Relaxed surfaces of BaCs2Sb8Zn4Ga4O32 (P-4)

Miller indices refer to the conventional cell with roughly a = 10.3 Å, c = 6.2 Å. A slab's termination, or an adsorbate's site, needn't be the most stable one. Unless it was free, the lattice is the bulk crystal's, which may come from another functional.

A (221) slab (4 Ba, 8 Cs, 16 Ga, 128 O, 32 Sb and 16 Zn atoms), relaxed in r2SCAN with the first 88 atoms held:
204
Lattice="14.581 0 0 7.2905 14.3641 0 0 0 30.3086" pbc="T T F"
Sb 8.576 2.531 12.435
O 9.378 0.647 12.651
O 14.163 0.586 12.696
Sb 13.295 2.35 12.742
O 12.509 4.149 12.704
O 9.978 5.906 12.949
O 11.917 9.362 12.85
Sb 10.99 7.565 12.953
O 9.902 11.178 13.02
Ga 10.848 12.948 13.014
O 4.413 0.336 13.176
O 5.093 5.542 13.304
O 14.931 5.532 13.281
O 2.217 2.066 13.36
Sb 5.932 3.795 13.449
Sb 15.939 3.85 13.356
Cs 14.581 10.967 13.381
O 6.933 2.036 13.488
O 17.459 7.266 13.605
Sb 18.405 8.984 13.705
O 19.26 10.754 13.74
O 11.79 1.67 13.793
Sb 18.172 14.276 13.753
O 17.254 12.548 13.905
O 9.362 3.37 14.027
Ga 8.612 5.176 14.098
O 7.709 6.968 14.056
O 12.494 6.957 14.131
Ga 13.259 5.087 14.249
Ba 7.291 12.295 14.163
O 14.291 3.148 14.365
O 10.081 8.452 14.472
O 11.908 12.192 14.509
Sb 3.467 1.257 14.63
O 4.609 2.968 14.708
Zn 11.059 10.255 14.656
O 9.764 13.814 14.72
Zn 16.042 6.476 14.822
O 14.939 8.363 14.939
Cs 14.581 13.624 14.946
O 6.94 4.545 14.957
O 16.778 4.57 14.954
Zn 5.83 6.35 15.035
O 5.074 8.266 15.028
O 17.263 9.881 15.164
O 19.398 13.519 15.221
Zn 10.812 2.705 15.28
Ga 18.314 11.607 15.291
O 9.955 0.693 15.375
O 11.893 4.436 15.445
O 7.581 9.669 15.487
Sb 8.576 7.863 15.576
O 14.163 5.918 15.837
O 9.378 5.979 15.791
O 12.509 9.481 15.845
Sb 13.295 7.682 15.883
O 4.626 0.33 15.991
O 9.978 11.238 16.09
Sb 10.99 12.897 16.094
O 2.612 2.146 16.161
Ga 3.557 3.916 16.155
O 4.413 5.668 16.316
O 14.931 10.864 16.422
O 19.674 10.874 16.445
Cs 7.291 1.935 16.521
O 16.798 7.398 16.501
Sb 15.939 9.182 16.497
O 6.933 7.368 16.629
Sb 5.932 9.127 16.59
O 17.459 12.598 16.745
Sb 18.405 14.316 16.845
O 11.969 1.721 16.881
Sb 10.882 5.243 16.894
O 11.79 7.002 16.933
O 9.963 3.516 17.046
O 9.362 8.702 17.168
Ga 8.612 10.508 17.239
O 7.709 12.3 17.197
Ba 14.581 3.263 17.304
O 12.494 12.289 17.272
Ga 13.259 10.419 17.39
O 14.291 8.48 17.506
O 4.618 3.16 17.65
O 10.081 13.784 17.613
Zn 3.769 1.222 17.797
Sb 3.467 6.589 17.771
O 4.609 8.3 17.848
O 2.474 4.782 17.861
Cs 14.421 0.568 7.325
O 17.309 12.324 8.078
O 11.775 1.433 8.181
O 9.744 3.529 8.284
O 11.501 6.73 8.298
O 7.849 12.415 8.589
Zn 18.199 13.954 8.577
Sb 10.492 5.191 8.732
O 3.238 4.699 8.9
Zn 3.926 6.455 9.203
O 4.65 8.213 9.16
Cs 14.89 4.487 9.314
O 14.983 13.44 9.318
Sb 5.967 11.525 9.358
Sb 16.113 11.719 9.42
O 16.644 9.845 9.516
O 19.826 13.346 9.527
Sb 10.986 2.29 9.685
O 11.845 4.186 9.708
O 9.41 6.33 9.816
O 9.938 0.691 9.878
O 14.244 11.102 9.939
Ga 10.879 7.694 9.959
O 11.592 9.365 9.951
O 12.256 14.301 10.09
O 0.421 0.247 10.197
O 9.589 11.179 10.186
O 2.736 2.29 10.271
Sb 8.587 12.826 10.305
Sb 13.351 12.819 10.385
Sb 18.155 9.027 10.544
Sb 3.756 3.831 10.564
O 17.285 7.249 10.731
O 19.139 10.74 10.657
O 4.867 5.497 10.751
O 7.636 1.659 10.98
O 12.478 1.73 10.957
O 16.732 12.514 11.045
Ga 15.851 14.311 10.966
O 6.948 12.109 11.132
Ga 20.545 14.226 11.107
O 10.005 3.209 11.204
O 11.816 6.757 11.329
Cs 14.534 8.037 11.278
Ba 7.159 6.912 11.42
Zn 1.599 1.259 11.521
Sb 10.759 10.306 11.458
O 9.739 8.488 11.605
O 12.01 11.889 11.581
Zn 5.722 1.031 11.727
Zn 11.063 4.821 11.721
O 5.048 2.97 11.817
O 14.937 3.045 11.812
O 9.543 13.644 11.783
O 14.268 13.558 11.905
O 2.664 4.666 12.026
O 4.819 8.207 12.104
Ga 3.73 6.362 12.18
O 17.248 9.72 12.234
Zn 18.206 11.723 12.175
O 19.218 13.499 12.306
O 7.597 4.366 12.363
Zn 16.027 11.882 17.984
O 6.953 9.885 18.084
O 16.705 9.98 18.089
O 14.836 13.6 18.052
O 9.924 0.824 18.201
Zn 10.709 7.963 18.329
O 19.527 13.488 18.258
Ga 10.91 2.549 18.418
O 12.094 4.393 18.369
Zn 20.181 11.498 18.427
O 14.769 0.616 18.478
O 11.891 9.637 18.521
O 10.093 6.029 18.58
Cs 7.342 5.061 18.701
Sb 8.561 13.161 18.715
O 14.041 11.166 19.032
O 9.379 11.307 19.037
O 5.127 0.452 19.086
Ga 18.1 9.266 19.092
Sb 13.231 13.004 19.116
O 2.666 2.245 19.175
Sb 3.793 3.821 19.213
O 7.736 1.765 19.325
O 4.468 5.648 19.269
O 17.171 7.633 19.259
Sb 8.688 0.002 19.632
Sb 13.223 0.117 19.608
O 12.209 1.756 19.582
O 16.795 12.651 19.598
O 19.177 10.467 19.777
O 6.83 12.703 19.788
O 10.076 3.578 19.947
O 12.255 6.998 19.969
Sb 10.987 10.5 19.967
Ga 1.223 1.455 20.119
O 15.031 3.103 20.116
Sb 11.266 5.203 20.107
Ba 14.363 8.611 20.07
O 9.807 8.913 20.111
O 11.746 12.232 20.216
O 9.249 14.117 20.236
Ga 6.144 1.576 20.343
O 5.025 3.111 20.48
O 14.24 13.84 20.608
Zn 13.336 2.818 20.922
Zn 8.844 2.547 21.008
O 9.633 0.796 21.095
Ga 11.018 7.858 21.126
Cs 7.009 9.815 21.123
O 14.028 0.9 21.188
O 12.49 4.398 21.329
O 11.921 9.501 21.427
O 10.243 6.245 21.461
O 7.181 2.253 21.785

A (211) slab (3 Ba, 6 Cs, 12 Ga, 96 O, 24 Sb and 12 Zn atoms), relaxed in r2SCAN with the first 53 atoms held:
153
Lattice="12.0249 0 0 5.6557 14.7957 0 0 0 27.3521" pbc="T T F"
Sb 11.031 1.003 11.767
Ga 11.788 3.99 11.887
O 9.172 1.486 12.066
Zn 3.261 4.181 12.145
O 4.278 2.243 12.194
O 15.05 8.85 12.242
O 9.883 4.464 12.307
O 2.66 6.135 12.251
O 10.315 7.26 12.295
O 8.623 11.064 12.348
Cs 9.282 14.054 12.274
O 15.709 11.869 12.401
Zn 9.603 9.186 12.456
Sb 13.211 9.343 12.734
Sb 13.848 12.376 12.845
O 6.612 0.965 13.137
O 11.472 2.418 13.054
O 11.373 9.912 13.128
Sb 5.921 2.802 13.214
Ba 5.656 7.611 13.201
Sb 5.382 12.43 13.198
O 11.953 12.697 13.245
O 16.834 14.407 13.203
O 5.12 4.597 13.26
O 6.16 10.521 13.304
O 12.091 5.278 13.42
Zn 9.464 2.758 13.643
Sb 10.133 5.869 13.659
Sb 13.843 6.059 14.001
O 13.084 7.886 14.035
Cs 2.029 1.168 14.129
O 7.565 3.428 14.074
O 8.15 6.278 14.059
O 13.639 10.792 14.14
O 7.136 12.856 14.089
O 2.599 4.265 14.158
O 8.583 9.169 14.231
Sb 7.951 11.006 14.192
O 14.233 13.654 14.257
Ga 11.527 11.258 14.54
Zn 12.32 14.318 14.562
O 9.627 11.878 14.861
O 4.936 2.687 15.018
O 9.784 4.428 15.022
O 3.513 6.658 15
O 16.62 12.533 14.996
Ga 15.862 14.391 14.979
O 9.451 1.393 15.142
Ga 4.311 4.61 15.096
O 10.396 7.184 15.094
O 10.264 14.722 15.197
Sb 7.846 4.809 15.465
Ga 8.603 7.796 15.585
O 10.115 14.705 7.668
O 4.65 6.563 8.02
Cs 13.109 9.974 7.98
O 1.236 1.319 8.245
O 2.13 4.227 8.283
O 13.058 13.604 8.321
Ga 2.859 0.208 8.371
Zn 6.2 0.365 8.398
O 5.879 2.384 8.6
O 11.74 7.175 8.595
O 6.818 7.929 8.669
Zn 12.712 5.532 8.764
Sb 3.594 5.304 8.961
O 7.786 13.541 9.112
O 15.319 8.956 9.297
O 15.287 12.1 9.306
Sb 5.057 8.232 9.383
Cs 10.332 12.083 9.399
Sb 14.531 13.816 9.536
O 14.262 6.44 9.589
O 7.953 10.35 9.582
O 8.358 0.917 9.65
O 9.147 6.715 9.725
O 3.223 1.565 9.828
Sb 8.337 8.487 9.812
Sb 1.312 2.163 9.935
Ba 8.828 3.713 9.978
Zn 6.175 13.68 9.988
Sb 5.042 2.232 10.29
O 11.351 2.542 10.34
O 4.344 4.164 10.292
O 10.222 9.01 10.278
O 16.375 14.452 10.286
O 11.599 5.289 10.444
Sb 11.066 7.199 10.401
O 5.768 0.432 10.515
O 5.389 9.787 10.556
O 4.636 6.959 10.727
Zn 15.564 10.674 10.669
Ga 14.699 7.529 10.994
O 0.932 0.688 11.211
O 12.755 8.105 11.169
O 6.694 2.892 11.335
O 1.575 3.539 11.261
Ga 7.017 10.589 11.266
Ga 7.463 0.782 11.431
O 6.212 12.352 11.417
O 13.746 13.721 11.369
O 13.496 10.915 11.486
O 7.629 8.566 11.578
Zn 12.031 7.921 15.728
O 5.986 5.236 15.833
O 11.89 0.052 15.912
O 13.152 6.171 15.907
O 11.599 9.901 15.892
O 11.87 12.646 15.941
O 7.121 10.998 15.988
O 6.786 8.254 16.086
O 6.868 0.833 16.18
Zn 6.3 12.785 16.243
Sb 5.004 1.364 16.527
Sb 10.04 13.079 16.462
Ba 14.828 11.402 16.683
O 8.133 13.528 16.712
O 8.049 3.37 16.809
O 3.402 4.785 16.817
O 8.321 6.206 16.751
O 3.074 1.779 16.888
Sb 2.8 6.66 16.935
O 14.259 8.597 16.946
Sb 8.638 1.403 16.956
O 15.029 14.314 16.96
O 9.017 9.065 17.154
Sb 7.023 9.641 17.435
Zn 6.414 6.322 17.582
Sb 10.764 9.877 17.608
Cs 11.901 4.174 17.738
O 11.317 7.946 17.741
O 5.005 9.895 17.681
Sb 16.981 14.789 17.745
Ga 2.508 0.249 17.759
O 4.512 7.054 17.808
O 10.057 11.651 17.826
O 10.185 14.607 17.819
O 5.273 2.725 17.89
O 5.131 12.914 17.92
O 10.408 1.673 17.956
Zn 3.447 3.423 18.18
Ga 6.964 3.336 18.437
Ga 13.037 8.334 18.38
O 0.954 0.571 18.605
O 7.788 1.703 18.683
O 13.844 6.704 18.67
O 6.625 8.119 18.844
O 12.353 10.038 18.786
O 7.522 10.737 18.869
O 6.822 5.002 19
Sb 4.717 8.552 19.077
O 2.207 3.503 19.468
Cs 9.086 6.683 19.692

A (102) slab (4 Ba, 8 Cs, 16 Ga, 128 O, 32 Sb and 16 Zn atoms), relaxed in r2SCAN with the first 72 atoms held:
204
Lattice="10.3103 0 0 0 21.5292 0 0 0 27.4718" pbc="T T F"
O 3.513 6.473 11.462
Ga 6.86 5.078 11.812
Zn 1.632 10.324 11.79
Sb 6.95 15.797 11.795
Sb 1.655 21.231 11.839
O 8.655 9.492 12.105
O 3.541 14.693 12.071
O 8.527 20.1 12.101
Ba 0 3.557 12.246
O 3.454 3.909 12.21
Cs 5.155 8.938 12.241
O 6.77 13.916 12.304
O 1.783 19.294 12.343
Cs 5.155 19.706 12.251
O 6.856 3.244 12.41
O 1.656 8.401 12.433
Zn 8.678 7.533 12.628
Ga 3.45 2.049 12.721
Sb 3.36 12.842 12.682
Sb 8.655 18.206 12.747
O 6.786 11.403 13.018
O 1.551 16.82 13.116
O 0.347 0.23 13.175
O 3.018 0.168 13.173
Ga 8.729 0.247 13.218
O 6.797 0.692 13.197
Sb 3.576 5.573 13.205
O 5.576 5.717 13.24
O 1.544 5.887 13.208
Sb 8.768 11.106 13.22
O 8.356 16.232 13.242
O 5.725 16.346 13.229
O 8.168 5.487 13.278
O 0.406 10.948 13.323
Zn 3.698 16.341 13.296
O 3.018 10.975 13.355
O 1.954 13.276 14.129
O 7.293 18.551 14.117
Sb 6.734 2.403 14.157
O 2.142 2.515 14.17
O 3.524 7.309 14.247
O 4.585 13.174 14.181
Zn 6.612 13.215 14.234
Ga 1.581 18.51 14.198
O 9.963 18.501 14.153
O 8.767 2.143 14.332
O 4.735 2.302 14.265
Sb 1.542 7.668 14.252
O 7.292 7.851 14.292
O 9.904 7.856 14.251
O 8.759 12.716 14.348
O 3.513 18.127 14.425
Zn 1.632 0.449 14.754
Sb 6.95 5.922 14.759
Sb 1.655 11.355 14.803
Ga 6.86 16.732 14.775
O 3.541 4.818 15.035
O 8.527 10.224 15.065
O 8.655 21.146 15.069
Cs 5.155 9.831 15.215
Ba 0 15.211 15.21
O 3.454 15.563 15.174
Cs 5.155 20.592 15.205
O 6.77 4.04 15.268
O 1.783 9.419 15.306
O 6.856 14.898 15.373
O 1.656 20.055 15.396
Sb 3.36 2.967 15.645
Zn 8.678 19.187 15.591
Sb 8.655 8.331 15.711
Ga 3.45 13.703 15.684
O 6.786 1.527 15.982
O 1.463 9.517 7.06
O 2.766 6.01 7.169
Cs 4.857 8.317 7.427
O 10.265 16.403 7.913
O 7.342 16.357 7.999
O 5.041 11.35 8.115
O 4.839 0.465 8.162
O 9.905 6.006 8.249
O 8.477 0.294 8.338
O 2.207 0.396 8.271
Sb 1.465 6.019 8.428
O 7.202 6.346 8.441
Zn 6.855 11.445 8.387
O 3.339 16.267 8.443
Ga 1.562 16.725 8.509
Cs 5.412 18.463 8.525
Sb 6.645 0.697 8.613
O 8.68 11.275 8.644
Sb 6.758 4.413 8.824
Zn 8.851 17.354 8.778
Sb 1.411 9.569 8.865
O 3.493 2.999 9.005
Zn 1.775 20.235 8.993
Ga 7.012 15.003 9.067
O 8.593 19.213 9.148
O 8.966 8.483 9.231
O 3.297 13.664 9.309
O 6.754 13.198 9.43
O 6.772 2.365 9.504
O 1.749 7.723 9.48
Ga 3.968 11.941 9.464
O 1.657 18.376 9.453
Sb 3.325 1.221 9.619
Sb 8.661 6.665 9.744
O 2.97 10.322 9.709
Ba 0.096 13.436 9.898
O 1.743 5.114 10.081
O 6.694 21.072 10.15
O 8.243 4.652 10.178
Ga 8.697 10.062 10.157
O 0.348 10.349 10.239
Sb 3.556 15.381 10.185
Sb 8.734 20.778 10.219
Zn 3.679 4.394 10.313
O 5.603 4.821 10.33
O 6.803 10.576 10.304
O 5.559 15.573 10.265
O 1.512 15.777 10.313
O 0.381 20.81 10.35
O 8.258 15.223 10.457
O 3.071 20.855 10.468
O 4.593 1.508 11.191
O 1.944 1.616 11.175
O 10.026 6.627 11.203
O 7.353 6.935 11.206
Sb 6.757 12.3 11.219
O 3.502 17.161 11.213
O 8.68 0.961 11.299
Ga 1.611 6.819 11.315
O 4.754 12.163 11.267
Sb 1.534 17.574 11.323
O 9.927 17.754 11.287
Zn 6.612 1.545 11.364
O 2.013 12.37 11.392
O 7.258 17.696 11.37
O 8.759 12.118 11.474
O 8.482 6.361 16.02
Zn 3.836 6.535 16.04
Sb 8.764 1.23 16.143
O 1.573 6.936 16.07
Ga 8.724 11.845 16.085
O 0.326 11.902 16.142
O 3.023 11.853 16.114
Sb 3.573 17.26 16.141
O 5.542 17.334 16.188
O 1.587 17.538 16.182
O 0.427 1.175 16.26
O 5.769 6.462 16.251
O 6.873 12.362 16.298
O 8.085 17.132 16.261
O 3.037 1.172 16.396
O 8.819 2.975 17.097
O 4.687 3.409 17.094
O 2.019 3.492 17.122
O 10.004 8.624 17.094
O 7.273 8.679 17.075
O 3.599 19.014 17.103
Ga 1.63 8.663 17.231
O 4.792 13.834 17.215
O 8.886 13.843 17.21
Sb 6.805 14.127 17.156
O 9.958 19.393 17.238
O 3.621 8.043 17.263
O 2.14 13.986 17.31
Sb 1.601 19.411 17.273
Zn 6.738 3.551 17.374
O 7.309 19.523 17.372
Zn 1.554 11.96 17.766
Sb 6.86 17.572 17.804
O 8.557 0.406 17.936
Sb 1.596 1.481 17.865
Ba 10.003 5.476 17.905
O 8.764 11.098 18.021
O 3.548 16.427 18.029
Ga 6.809 6.99 18.094
O 7.303 5.215 18.191
O 1.999 10.189 18.205
O 1.741 21.127 18.241
O 6.568 15.663 18.259
Ga 3.464 3.632 18.464
Zn 8.701 9.213 18.502
Sb 3.503 14.597 18.504
Ga 8.781 2.093 18.808
Sb 8.753 19.75 18.763
Cs 5.315 0.213 18.875
Sb 3.567 7.092 18.932
Sb 8.99 12.804 18.865
O 1.727 7.477 19.035
O 8.344 17.808 19.049
Zn 3.725 18.276 19.033
O 1.872 18.572 19.009
O 0.261 2.161 19.129
Cs 4.876 10.888 19.064
O 7.154 13.213 19.11
O 5.561 18.204 19.115
O 2.987 2.032 19.153
O 7.115 2.629 19.204
O 8.268 7.552 19.186
O 3.504 5.23 19.264
O 5.359 7.513 19.35
O 0.428 12.812 19.43
O 3.703 13.777 20.102

A (112) slab (4 Ba, 8 Cs, 16 Ga, 128 O, 32 Sb and 16 Zn atoms), relaxed in r2SCAN with the first 86 atoms held:
204
Lattice="14.581 0 0 0 15.8399 0 0 0 29.5514" pbc="T T F"
Sb 10.882 6.671 12.519
O 10.081 10.691 12.48
O 7.641 2.341 12.635
O 2.688 2.839 12.59
Zn 3.522 14.719 12.559
O 12.384 2.335 12.659
O 5.074 10.21 12.817
O 0.358 10.341 12.803
O 9.902 13.746 12.935
O 2.474 5.724 13.021
Sb 8.576 9.561 13.017
Ga 5.969 1.407 13.148
Ga 1.322 1.569 13.079
Cs 7.291 5.438 13.089
Cs 0 13.362 13.099
O 12.108 5.189 13.248
Sb 13.295 9.232 13.157
O 4.679 12.976 13.261
O 9.488 0.572 13.407
O 14.231 0.55 13.395
O 2.217 8.637 13.484
Sb 3.699 4.17 13.58
O 11.79 8.061 13.596
O 6.933 8.536 13.569
O 4.603 0.173 13.721
Zn 11.059 12.03 13.701
O 10.168 3.542 13.926
O 2.682 11.428 13.886
Sb 3.467 7.231 14.024
O 7.581 11.065 14.02
Ga 10.848 15.172 13.983
O 0.418 3.034 14.111
O 5.203 2.981 14.165
O 12.509 10.701 14.197
O 9.955 6.334 14.287
Zn 8.751 2.183 14.434
Zn 13.12 1.955 14.531
Sb 1.358 10.073 14.542
Ba 7.291 13.964 14.518
O 2.673 14.32 14.461
O 4.626 5.676 14.566
Sb 5.932 9.973 14.585
O 11.908 13.675 14.735
O 9.362 9.288 14.796
O 6.872 1.131 14.919
O 2.087 1.207 14.918
O 14.291 8.908 14.936
Sb 11.114 4.864 15.028
Ga 3.733 12.739 15.015
O 4.609 8.56 15.104
O 11.703 0.645 15.155
O 2.791 3.98 15.328
Zn 10.812 8.008 15.408
O 9.978 11.967 15.438
Sb 3.591 15.799 15.367
O 0.35 11.47 15.483
O 5.093 11.464 15.507
O 12.364 3.499 15.665
O 7.648 3.63 15.651
O 2.612 7.035 15.783
Sb 1.286 2.85 15.865
Cs 7.291 6.65 15.947
Ga 8.612 10.697 15.927
Cs 0 14.566 15.938
O 9.764 14.853 15.87
Sb 6.005 2.521 16.005
Ga 13.259 10.536 15.996
O 11.969 6.265 16.109
O 4.817 14.318 16.097
O 6.94 9.679 16.243
O 9.507 1.926 16.333
O 2.197 9.701 16.255
O 4.5 1.349 16.444
O 14.223 1.825 16.418
Sb 10.99 13.299 16.428
Zn 3.769 5.319 16.549
O 11.893 9.301 16.57
O 9.972 4.717 16.735
Ga 3.557 8.461 16.831
O 2.878 12.671 16.774
Sb 10.757 0.519 16.872
O 0.291 4.354 16.868
O 5.219 3.99 17.045
O 12.494 12.11 17.013
O 7.709 12.163 16.959
O 2.665 15.463 17.135
O 5.903 6.975 7.238
O 2.414 9.149 8.214
Sb 6.212 8.078 8.643
O 3.008 12.024 8.568
O 7.938 8.918 8.801
Sb 1.388 7.555 8.894
O 5.27 9.774 8.896
O 9.72 6.576 9.038
Cs 0.024 11.737 8.967
Ga 3.485 10.247 9.186
Cs 7.544 4.402 9.291
O 1.798 14.548 9.319
O 2.568 1.649 9.489
O 14.374 6.383 9.542
O 10.394 9.749 9.494
Ba 7.255 11.457 9.582
O 0.175 8.935 9.717
Zn 11.028 5.481 9.808
Ga 9.379 8.161 9.768
O 7.735 1.453 9.942
Sb 3.326 13.396 9.864
O 2.763 4.706 10.146
Sb 6.023 0.433 10.178
O 9.793 12.425 10.216
Sb 1.409 0.421 10.252
O 6.068 7.262 10.338
O 14.052 15.631 10.317
O 9.548 15.336 10.443
Ga 13.51 7.749 10.471
O 12.129 4.195 10.575
O 2.378 7.45 10.564
O 4.816 12.144 10.55
Zn 3.541 2.997 10.728
O 4.237 14.857 10.658
O 11.813 7.157 10.846
Sb 11.019 10.908 10.823
O 2.963 10.232 11.012
O 10.118 2.279 11.083
Ga 3.481 6.01 11.225
Sb 10.604 13.983 11.19
O 5.104 1.731 11.319
O 0.323 1.974 11.262
O 12.055 12.581 11.266
O 7.596 9.899 11.408
O 12.575 9.874 11.351
O 2.45 12.879 11.516
Sb 8.727 1.102 11.599
Ba 14.579 4.655 11.646
O 9.908 5.259 11.637
Zn 1.501 8.936 11.603
Sb 13.27 0.892 11.771
Zn 5.892 8.565 11.776
O 4.648 4.582 11.924
O 9.445 8.042 11.916
O 6.985 15.703 11.907
Ga 10.995 3.612 12.03
O 1.962 0.049 12.054
O 11.916 15.27 12.122
O 14.228 7.811 12.205
Sb 3.823 11.564 12.204
O 4.394 7.386 12.342
Ba 14.552 7.146 17.178
Sb 13.213 3.219 17.418
Sb 8.606 3.305 17.404
O 10.053 7.601 17.447
Zn 5.646 11.303 17.375
Zn 1.368 11.461 17.398
O 11.945 14.77 17.354
O 2.119 2.599 17.648
O 4.656 7.05 17.571
O 7.001 2.18 17.722
O 9.433 10.282 17.748
Ga 11.024 5.929 17.819
O 14.162 10.298 17.784
O 11.888 1.841 17.872
Sb 3.911 13.993 17.876
O 4.457 9.757 18.04
O 7.673 4.78 18.318
O 12.451 4.75 18.345
O 2.597 5.327 18.294
Sb 11.02 9.094 18.304
O 10.1 13.119 18.263
Zn 3.774 1.249 18.393
O 0.36 12.746 18.55
O 5.107 12.682 18.548
O 10.022 0.213 18.641
O 2.375 8.05 18.569
Sb 8.677 11.897 18.599
Ga 1.278 3.949 18.697
Sb 13.289 11.816 18.798
O 14.259 2.714 18.984
Ga 5.887 3.818 19.043
O 12.259 7.522 18.96
O 9.609 2.962 19.059
Sb 3.784 6.533 19.207
O 4.094 15.309 19.227
O 4.441 2.71 19.344
O 11.852 10.538 19.305
Zn 11.357 14.663 19.395
Sb 3.224 9.558 19.499
Cs 7.245 8.087 19.624
Ga 11.052 1.84 19.677
O 10.163 5.778 19.692
O 2.089 10.977 19.651
O 5.157 5.488 19.908
O 12.522 13.193 19.868
O 0.455 4.91 20.023
Zn 8.743 4.455 20.051
O 10.158 8.647 20.109
O 7.815 11.4 20.105
Cs 0.175 15.554 20.058
Zn 13.409 4.023 20.28
O 11.78 0.339 20.444
O 7.103 3.741 20.486
O 4.089 8.119 20.492
Sb 11.221 7.114 20.596
O 11.871 3.132 20.735
O 12.002 6.74 22.174

A (112) slab (4 Ba, 8 Cs, 16 Ga, 128 O, 32 Sb and 16 Zn atoms), relaxed in r2SCAN with the first 86 atoms held:
204
Lattice="14.581 0 0 0 15.8399 0 0 0 29.5514" pbc="T T F"
Sb 10.882 6.671 12.519
O 10.081 10.691 12.48
O 7.641 2.341 12.635
O 2.688 2.839 12.59
Zn 3.522 14.719 12.559
O 12.384 2.335 12.659
O 5.074 10.21 12.817
O 0.358 10.341 12.803
O 9.902 13.746 12.935
O 2.474 5.724 13.021
Sb 8.576 9.561 13.017
Ga 5.969 1.407 13.148
Ga 1.322 1.569 13.079
Cs 7.291 5.438 13.089
Cs 0 13.362 13.099
O 12.108 5.189 13.248
Sb 13.295 9.232 13.157
O 4.679 12.976 13.261
O 9.488 0.572 13.407
O 14.231 0.55 13.395
O 2.217 8.637 13.484
Sb 3.699 4.17 13.58
O 11.79 8.061 13.596
O 6.933 8.536 13.569
O 4.603 0.173 13.721
Zn 11.059 12.03 13.701
O 10.168 3.542 13.926
O 2.682 11.428 13.886
Sb 3.467 7.231 14.024
O 7.581 11.065 14.02
Ga 10.848 15.172 13.983
O 0.418 3.034 14.111
O 5.203 2.981 14.165
O 12.509 10.701 14.197
O 9.955 6.334 14.287
Zn 8.751 2.183 14.434
Zn 13.12 1.955 14.531
Sb 1.358 10.073 14.542
Ba 7.291 13.964 14.518
O 2.673 14.32 14.461
O 4.626 5.676 14.566
Sb 5.932 9.973 14.585
O 11.908 13.675 14.735
O 9.362 9.288 14.796
O 6.872 1.131 14.919
O 2.087 1.207 14.918
O 14.291 8.908 14.936
Sb 11.114 4.864 15.028
Ga 3.733 12.739 15.015
O 4.609 8.56 15.104
O 11.703 0.645 15.155
O 2.791 3.98 15.328
Zn 10.812 8.008 15.408
O 9.978 11.967 15.438
Sb 3.591 15.799 15.367
O 0.35 11.47 15.483
O 5.093 11.464 15.507
O 12.364 3.499 15.665
O 7.648 3.63 15.651
O 2.612 7.035 15.783
Sb 1.286 2.85 15.865
Cs 7.291 6.65 15.947
Ga 8.612 10.697 15.927
Cs 0 14.566 15.938
O 9.764 14.853 15.87
Sb 6.005 2.521 16.005
Ga 13.259 10.536 15.996
O 11.969 6.265 16.109
O 4.817 14.318 16.097
O 6.94 9.679 16.243
O 9.507 1.926 16.333
O 2.197 9.701 16.255
O 4.5 1.349 16.444
O 14.223 1.825 16.418
Sb 10.99 13.299 16.428
Zn 3.769 5.319 16.549
O 11.893 9.301 16.57
O 9.972 4.717 16.735
Ga 3.557 8.461 16.831
O 2.878 12.671 16.774
Sb 10.757 0.519 16.872
O 0.291 4.354 16.868
O 5.219 3.99 17.045
O 12.494 12.11 17.013
O 7.709 12.163 16.959
O 2.665 15.463 17.135
O 5.903 6.966 7.248
O 2.387 9.193 8.218
Sb 6.213 8.078 8.647
O 3.025 12.037 8.562
O 7.938 8.921 8.796
Sb 1.387 7.555 8.868
O 5.271 9.772 8.901
Cs 0.052 11.684 8.865
O 9.708 6.577 9.044
Ga 3.487 10.254 9.184
Cs 7.52 4.407 9.287
O 1.801 14.552 9.319
O 2.57 1.648 9.49
O 10.393 9.75 9.497
O 14.385 6.368 9.563
Ba 7.255 11.457 9.582
O 0.17 8.924 9.717
Zn 11.014 5.484 9.813
Ga 9.373 8.165 9.772
O 7.731 1.453 9.943
Sb 3.33 13.402 9.865
Sb 6.021 0.432 10.18
O 2.756 4.694 10.159
O 9.798 12.426 10.213
Sb 1.408 0.422 10.251
O 6.084 7.263 10.343
O 14.05 15.633 10.315
O 9.546 15.335 10.446
O 2.389 7.452 10.541
Ga 13.519 7.731 10.474
O 12.115 4.197 10.576
O 4.819 12.148 10.553
Zn 3.542 2.992 10.731
O 4.244 14.862 10.661
O 11.814 7.149 10.847
Sb 11.023 10.908 10.825
O 2.963 10.237 11.012
O 10.118 2.275 11.084
Ga 3.473 6.012 11.222
Sb 10.605 13.982 11.191
O 5.104 1.732 11.32
O 0.323 1.975 11.262
O 12.055 12.58 11.277
O 7.599 9.899 11.407
O 12.573 9.872 11.354
O 2.456 12.887 11.518
Sb 8.726 1.099 11.599
Ba 0.009 4.657 11.638
O 9.906 5.257 11.639
Zn 1.503 8.93 11.591
Sb 13.27 0.892 11.771
Zn 5.89 8.564 11.777
O 4.648 4.585 11.924
O 9.445 8.04 11.917
O 6.983 15.703 11.909
Ga 10.99 3.607 12.035
O 1.962 0.05 12.054
O 11.915 15.272 12.122
O 14.229 7.808 12.211
Sb 3.823 11.565 12.204
O 4.391 7.386 12.34
Ba 14.55 7.154 17.175
Sb 13.211 3.219 17.417
Sb 8.606 3.306 17.405
O 10.053 7.601 17.446
Zn 5.651 11.298 17.375
Zn 1.369 11.456 17.397
O 11.945 14.77 17.354
O 4.657 7.048 17.572
O 7.001 2.18 17.724
O 2.117 2.595 17.651
O 9.433 10.282 17.748
Ga 11.024 5.929 17.819
O 14.162 10.295 17.782
O 11.889 1.84 17.873
Sb 3.914 13.989 17.877
O 4.456 9.756 18.041
O 12.451 4.75 18.345
O 7.674 4.778 18.315
O 2.596 5.324 18.295
Sb 11.02 9.093 18.304
O 10.101 13.118 18.264
Zn 3.742 1.256 18.37
O 0.365 12.74 18.55
O 5.11 12.679 18.548
O 10.02 0.213 18.639
O 2.376 8.047 18.57
Sb 8.677 11.897 18.6
Ga 1.274 3.953 18.696
Sb 13.291 11.814 18.797
O 14.259 2.714 18.985
O 12.259 7.521 18.959
O 9.605 2.959 19.062
Ga 5.894 3.801 19.057
Sb 3.785 6.527 19.207
O 4.092 15.312 19.222
O 4.456 2.682 19.35
O 11.853 10.537 19.305
Zn 11.357 14.663 19.395
Sb 3.226 9.553 19.503
Cs 7.25 8.073 19.622
Ga 11.049 1.836 19.679
O 10.164 5.778 19.69
O 2.092 10.97 19.664
O 5.147 5.471 19.913
O 12.527 13.193 19.866
O 0.45 4.911 20.023
Zn 8.742 4.455 20.051
O 10.159 8.646 20.109
O 7.817 11.398 20.105
Cs 0.169 15.545 20.067
Zn 13.408 4.018 20.279
O 11.782 0.337 20.445
O 7.1 3.76 20.517
O 4.094 8.112 20.491
Sb 11.222 7.113 20.595
O 11.871 3.131 20.734
O 12.002 6.742 22.174
